Relaxed structures: Im-3m Li(100) on Pm-3n W(110)

6 cells of Li(100) on 2 of W(110), with [001] along [1-10]; the film is strained by +2.5% and −3.3% in the plane and +0.4% along its normal. The learned potential PET-MAD placed the film on the substrate, for up to three pairs of terminations. DFT then relaxed up to 6 Å on each side of the interface, with the rest of the substrate held and the rest of the film rigid, and the same atoms of each slab alone.

The interface (Li42W64), relaxed in r2SCAN+rVV10:
106
Lattice="0 7.1235 0 -10.0741 0 0 0 0 38.4" pbc="T T F"
W -8.806 1.779 7.055
W -6.287 1.777 7.054
W -3.769 1.779 7.055
W -1.25 1.777 7.054
W -7.557 4.515 7.741
W -2.52 4.515 7.741
W -10.07 6.162 7.743
W -5.033 6.162 7.743
W -5.037 3.604 8.527
W 0 3.604 8.527
W -7.551 7.077 8.525
W -2.514 7.077 8.525
W -5.037 0.848 9.513
W 0 0.848 9.513
W -7.555 2.713 9.514
W -2.518 2.713 9.514
W -8.815 5.341 10.384
W -6.296 5.343 10.387
W -3.778 5.341 10.384
W -1.259 5.343 10.387
W -7.556 0.884 11.263
W -2.519 0.884 11.263
W -5.038 2.677 11.263
W -0.001 2.677 11.263
W -5.037 0 12.161
W 0 0 12.161
W -7.556 3.562 12.161
W -2.519 3.562 12.161
W -5.037 4.452 13.051
W 0 4.452 13.051
W -7.556 6.233 13.051
W -2.519 6.233 13.051
W -8.815 1.781 13.942
W -6.296 1.781 13.942
W -3.778 1.781 13.942
W -1.259 1.781 13.942
W -7.556 4.452 14.832
W -2.519 4.452 14.832
W -5.037 6.233 14.832
W 0 6.233 14.832
W -7.554 0.008 15.727
W -2.519 0.011 15.726
W -5.038 3.554 15.727
W 0.001 3.551 15.726
W -10.071 0.895 16.646
W -5.037 0.902 16.65
W -7.555 2.659 16.65
W -2.52 2.667 16.646
W -8.814 5.338 17.474
W -6.295 5.343 17.476
W -3.776 5.347 17.474
W -1.258 5.343 17.47
W -7.551 0.868 18.441
W -2.513 0.881 18.43
W -5.041 2.694 18.44
W -0.004 2.682 18.43
W -7.562 3.586 19.309
W -2.53 3.603 19.305
W -10.058 7.084 19.305
W -5.026 7.1 19.31
W -5.043 4.648 20.102
W -0.006 4.608 20.088
W -7.537 6.035 20.101
W -2.501 6.077 20.087
Li -1.253 1.787 20.939
Li -8.832 1.786 21.035
Li -6.289 1.787 20.997
Li -3.747 1.772 21.034
Li -2.618 4.279 22.032
Li -9.941 6.407 22.035
Li -7.707 4.186 22.189
Li -4.848 6.497 22.187
Li -5.05 3.631 22.827
Li -0.364 3.589 22.849
Li -7.493 7.053 22.823
Li -2.118 7.1 22.838
Li -9.555 1.527 24.462
Li -2.975 2.038 24.467
Li -6.263 1.778 24.605
Li -2.966 5.247 24.743
Li -9.559 5.444 24.743
Li -6.262 5.346 24.786
Li -7.941 0.004 26.581
Li -4.583 0.004 26.581
Li -1.225 0.004 26.581
Li -7.941 3.566 26.581
Li -4.583 3.566 26.581
Li -1.225 3.566 26.581
Li -9.62 1.789 28.273
Li -6.262 1.789 28.273
Li -2.904 1.789 28.273
Li -9.62 5.351 28.273
Li -6.262 5.351 28.273
Li -2.904 5.351 28.273
Li -7.94 0.015 29.958
Li -4.582 0.015 29.958
Li -1.224 0.015 29.958
Li -7.94 3.577 29.958
Li -4.582 3.577 29.958
Li -1.224 3.577 29.958
Li -9.619 1.799 31.814
Li -6.261 1.799 31.814
Li -2.903 1.799 31.814
Li -9.619 5.36 31.814
Li -6.261 5.36 31.814
Li -2.903 5.36 31.814

The strained slab of Im-3m Li(100) alone (Li42), relaxed in r2SCAN+rVV10:
42
Lattice="0 7.1235 0 -10.0741 0 0 0 0 24" pbc="T T F"
Li -9.615 1.791 6.417
Li -6.257 1.791 6.417
Li -2.899 1.791 6.417
Li -9.615 5.353 6.417
Li -6.257 5.353 6.417
Li -2.899 5.353 6.417
Li -7.936 0.01 8.308
Li -4.578 0.01 8.308
Li -1.22 0.01 8.308
Li -7.936 3.571 8.308
Li -4.578 3.571 8.308
Li -1.22 3.571 8.308
Li -9.616 1.789 10.141
Li -6.258 1.789 10.141
Li -2.899 1.789 10.141
Li -9.616 5.351 10.141
Li -6.258 5.351 10.141
Li -2.899 5.351 10.141
Li -7.937 0.008 12.001
Li -4.579 0.008 12.001
Li -1.22 0.008 12.001
Li -7.937 3.569 12.001
Li -4.579 3.569 12.001
Li -1.22 3.569 12.001
Li -9.615 1.792 13.692
Li -6.257 1.792 13.692
Li -2.899 1.792 13.692
Li -9.615 5.354 13.692
Li -6.257 5.354 13.692
Li -2.899 5.354 13.692
Li -7.935 0.018 15.377
Li -4.577 0.018 15.377
Li -1.219 0.018 15.377
Li -7.935 3.58 15.377
Li -4.577 3.58 15.377
Li -1.219 3.58 15.377
Li -9.614 1.802 17.234
Li -6.256 1.802 17.234
Li -2.898 1.802 17.234
Li -9.614 5.364 17.234
Li -6.256 5.364 17.234
Li -2.898 5.364 17.234

The interface (Li42W64), relaxed in r2SCAN+rVV10:
106
Lattice="0 7.1235 0 -10.0741 0 0 0 0 38.4" pbc="T T F"
W -10.065 6.944 6.831
W -5.028 6.944 6.831
W -7.542 6.503 7.51
W -2.505 6.503 7.51
W -10.064 4.253 7.694
W -5.027 4.253 7.694
W -8.809 1.752 8.529
W -6.291 1.754 8.53
W -3.772 1.752 8.529
W -1.254 1.754 8.53
W -7.553 4.447 9.111
W -2.516 4.447 9.111
W -10.069 6.198 9.235
W -5.032 6.198 9.235
W -10.072 3.551 10.208
W -5.035 3.551 10.208
W -7.553 7.099 10.18
W -2.516 7.099 10.18
W -5.039 0.864 11.072
W -0.002 0.864 11.072
W -7.557 2.703 11.052
W -2.52 2.703 11.052
W -8.813 5.332 11.92
W -6.297 5.334 11.922
W -3.776 5.332 11.92
W -1.26 5.334 11.922
W -7.556 0.89 12.826
W -2.519 0.89 12.826
W -5.037 2.671 12.826
W 0 2.671 12.826
W -5.037 0 13.716
W 0 0 13.716
W -7.556 3.562 13.716
W -2.519 3.562 13.716
W -5.037 4.452 14.607
W 0 4.452 14.607
W -7.556 6.233 14.607
W -2.519 6.233 14.607
W -8.813 1.765 15.511
W -6.291 1.765 15.516
W -3.776 1.769 15.521
W -1.255 1.767 15.517
W -7.549 4.445 16.38
W -2.517 4.444 16.387
W -10.072 6.246 16.407
W -5.031 6.252 16.418
W -10.069 3.56 17.26
W -5.027 3.566 17.275
W -7.548 7.102 17.271
W -2.516 7.104 17.276
W -10.067 0.884 18.247
W -7.542 2.642 18.151
W -2.509 2.631 18.175
W -5.019 0.895 18.276
W -8.798 5.297 18.999
W -6.296 5.306 19.013
W -3.757 5.325 19.023
W -1.265 5.316 19.006
W -7.521 0.856 19.875
W -2.509 0.865 19.927
W -10.045 2.819 19.91
W -5.018 2.842 19.948
W -2.482 3.358 20.735
W -7.548 3.288 20.768
Li -0.023 0.026 20.878
Li -5.044 0.055 20.944
Li -7.611 5.857 21.551
Li -10.068 4.67 21.72
Li -4.977 4.664 21.847
Li -2.495 6.044 22.023
Li -8.428 1.248 22.547
Li -0.722 2.086 22.575
Li -3.413 1.701 22.699
Li -5.968 1.985 22.654
Li -6.389 6.253 23.748
Li -9.57 6.005 23.918
Li -7.932 3.692 24.021
Li -1.822 4.066 24.32
Li -4.732 3.97 24.716
Li -1.5 0.577 24.894
Li -4.604 0.63 25.135
Li -8.065 0.808 25.274
Li -9.78 2.402 26.838
Li -6.422 2.402 26.838
Li -3.064 2.402 26.838
Li -9.78 5.964 26.838
Li -6.422 5.964 26.838
Li -3.064 5.964 26.838
Li -8.101 0.625 28.529
Li -4.743 0.625 28.529
Li -1.385 0.625 28.529
Li -8.101 4.186 28.529
Li -4.743 4.186 28.529
Li -1.385 4.186 28.529
Li -9.779 2.413 30.215
Li -6.421 2.413 30.215
Li -3.063 2.413 30.215
Li -9.779 5.974 30.215
Li -6.421 5.974 30.215
Li -3.063 5.974 30.215
Li -8.1 0.634 32.071
Li -4.742 0.634 32.071
Li -1.384 0.634 32.071
Li -8.1 4.196 32.071
Li -4.742 4.196 32.071
Li -1.384 4.196 32.071
